Tetragonal Fr2RbBiH5F from first principles

This crystal was modelled from Fr2RbBiF6 (Fm-3m; itself a constructed crystal) by replacing 83.3% of the F by H in an ordered pattern.

We optimised the atoms and lattice with plane-wave HSE06 in our DFT code, keeping the symmetry. We then ran LAK (VASP) on the result. For comparison we relaxed it with r2SCAN (our DFT code) and the machine-learned potential PET-MAD-S 1.6.

Computing times, on virtual CPUs of a shared Intel Xeon server
Method | k-points | One run
HSE06 (our DFT code) | 3×3×3 | 2.8 min on 1 CPU
r2SCAN (our DFT code) | 5×5×5 | 98 s on 1 CPU
LAK (VASP) | 5×5×5 | not given
HSE12 (our DFT code) | 3×3×3 | 3.3 min on 1 CPU
PET-MAD-S 1.6 | n/a | under 1 s on 1 CPU
One run is the wall time to compute the 10-atom cell from scratch, at fixed geometry with those k-points, plus any analysis of its bands, orbitals and charges, which differs between methods. Semilocal runs correct the energies, forces and stresses of HSE06 (our DFT code) and HSE12 (our DFT code) for a coarse k-mesh, and a single run's time leaves them out.

Spin-orbit coupling is left out of the properties listed below, though the crystal holds Bi.

The crystal is tetragonal (I4mm). Its primitive cell in JSON:
{"lattice_angstrom": [[0.0, 4.9108, 5.158], [4.9108, 0.0, 5.158], [4.9108, 4.9108, 0.0]], "species": ["H", "H", "H", "H", "H", "F", "Rb", "Bi", "Fr", "Fr"], "fractional": [[0.6936, 0.2582, 0.3064], [0.2582, 0.6936, 0.7418], [0.2582, 0.6936, 0.3064], [0.6936, 0.2582, 0.7418], [0.3142, 0.3142, 0.6858], [0.7565, 0.7565, 0.2435], [0.0036, 0.0036, 0.9964], [0.4991, 0.4991, 0.5009], [0.2615, 0.2615, 0.2385], [0.7615, 0.7615, 0.7385]]}

Method | Band gap (eV) | Formation energy (eV/atom) | Volume per atom (Å³) | Harmonic-mean electron mass (m_e)
HSE06 | 2.98 | −0.412 | 24.88 | n/a
r2SCAN | 2.57 | −0.494 | 24.17 | 0.480
PET-MAD-S 1.6 | n/a | −0.491 | 24.19 | n/a
LAK | 2.58 | n/a | n/a | n/a

In HSE06 the gap is indirect.

At 0 K, HSE06 finds it unstable, with imaginary vibration at the zone centre (down to 80i cm⁻¹).